Relaxed structures: TaSnSe2

In TaSnSe2, every Sn atom was replaced by Ge or In. Each began in the structure of TaSnSe2, and the atoms and the lattice relaxed within its symmetry.

TaSnSe2 (P-6m2), relaxed in LDA (GPAW):
{"group": "P-6m2", "cell": {"a": 3.364, "c": 9.091}, "sites": [["Se", "2g", 0, 0, 0.3176], ["Sn", "1a", 0, 0, 0], ["Ta", "1d", "1/3", "2/3", 0.5]]}

TaSnSe2 (P-6m2), relaxed in SCAN+rVV10 (VASP):
{"group": "P-6m2", "cell": {"a": 3.411, "c": 9.208}, "sites": [["Se", "2g", 0, 0, 0.3203], ["Sn", "1a", 0, 0, 0], ["Ta", "1d", "1/3", "2/3", 0.5]]}

TaSnSe2 (P-6m2), relaxed in LAK (VASP):
{"group": "P-6m2", "cell": {"a": 3.504, "c": 9.433}, "sites": [["Se", "2g", 0, 0, 0.3243], ["Sn", "1a", 0, 0, 0], ["Ta", "1d", "1/3", "2/3", 0.5]]}

TaSnSe2 (P-6m2), relaxed in HISS (our DFT code):
{"group": "P-6m2", "cell": {"a": 3.409, "c": 9.2}, "sites": [["Se", "2g", 0, 0, 0.3204], ["Sn", "1a", 0, 0, 0], ["Ta", "1d", "1/3", "2/3", 0.5]]}

TaGeSe2 (P-6m2), unstable to distortion according to a learned potential, relaxed in PBEsol (our DFT code):
{"group": "P-6m2", "cell": {"a": 3.34, "c": 8.859}, "sites": [["Ge", "1a", 0, 0, 0], ["Se", "2g", 0, 0, 0.3092], ["Ta", "1d", "1/3", "2/3", 0.5]]}

TaGeSe2 (P-6m2), unstable to distortion according to a learned potential, relaxed in LDA (GPAW):
{"group": "P-6m2", "cell": {"a": 3.314, "c": 8.777}, "sites": [["Ge", "1a", 0, 0, 0], ["Se", "2g", 0, 0, 0.3085], ["Ta", "1d", "1/3", "2/3", 0.5]]}

TaGeSe2 (P-6m2), unstable to distortion according to a learned potential, relaxed in SCAN+rVV10 (VASP):
{"group": "P-6m2", "cell": {"a": 3.357, "c": 8.856}, "sites": [["Ge", "1a", 0, 0, 0], ["Se", "2g", 0, 0, 0.3106], ["Ta", "1d", "1/3", "2/3", 0.5]]}

TaGeSe2 (P-6m2), unstable to distortion according to a learned potential, relaxed in LAK (VASP):
{"group": "P-6m2", "cell": {"a": 3.447, "c": 9.067}, "sites": [["Ge", "1a", 0, 0, 0], ["Se", "2g", 0, 0, 0.3149], ["Ta", "1d", "1/3", "2/3", 0.5]]}

TaGeSe2 (P-6m2), unstable to distortion according to a learned potential, relaxed in HSE06 (our DFT code):
{"group": "P-6m2", "cell": {"a": 3.366, "c": 8.904}, "sites": [["Ge", "1a", 0, 0, 0], ["Se", "2g", 0, 0, 0.3111], ["Ta", "1d", "1/3", "2/3", 0.5]]}

TaGeSe2 (P-6m2), unstable to distortion according to a learned potential, relaxed in HISS (our DFT code):
{"group": "P-6m2", "cell": {"a": 3.362, "c": 8.88}, "sites": [["Ge", "1a", 0, 0, 0], ["Se", "2g", 0, 0, 0.3118], ["Ta", "1d", "1/3", "2/3", 0.5]]}

TaInSe2 (P-6m2), relaxed in r2SCAN (our DFT code):
{"group": "P-6m2", "cell": {"a": 3.431, "c": 9.366}, "sites": [["In", "1a", 0, 0, 0], ["Se", "2g", 0, 0, 0.3226], ["Ta", "1d", "1/3", "2/3", 0.5]]}

TaInSe2 (P-6m2), relaxed in LDA (GPAW):
{"group": "P-6m2", "cell": {"a": 3.353, "c": 9.123}, "sites": [["In", "1a", 0, 0, 0], ["Se", "2g", 0, 0, 0.3179], ["Ta", "1d", "1/3", "2/3", 0.5]]}

TaInSe2 (P-6m2), relaxed in SCAN+rVV10 (VASP):
{"group": "P-6m2", "cell": {"a": 3.401, "c": 9.299}, "sites": [["In", "1a", 0, 0, 0], ["Se", "2g", 0, 0, 0.3215], ["Ta", "1d", "1/3", "2/3", 0.5]]}

TaInSe2 (P-6m2), relaxed in LAK (VASP):
{"group": "P-6m2", "cell": {"a": 3.493, "c": 9.675}, "sites": [["In", "1a", 0, 0, 0], ["Se", "2g", 0, 0, 0.3279], ["Ta", "1d", "1/3", "2/3", 0.5]]}

TaInSe2 (P-6m2), relaxed in HSE06 (our DFT code):
{"group": "P-6m2", "cell": {"a": 3.421, "c": 9.371}, "sites": [["In", "1a", 0, 0, 0], ["Se", "2g", 0, 0, 0.3232], ["Ta", "1d", "1/3", "2/3", 0.5]]}

TaInSe2 (P-6m2), relaxed in HISS (our DFT code):
{"group": "P-6m2", "cell": {"a": 3.412, "c": 9.328}, "sites": [["In", "1a", 0, 0, 0], ["Se", "2g", 0, 0, 0.3233], ["Ta", "1d", "1/3", "2/3", 0.5]]}
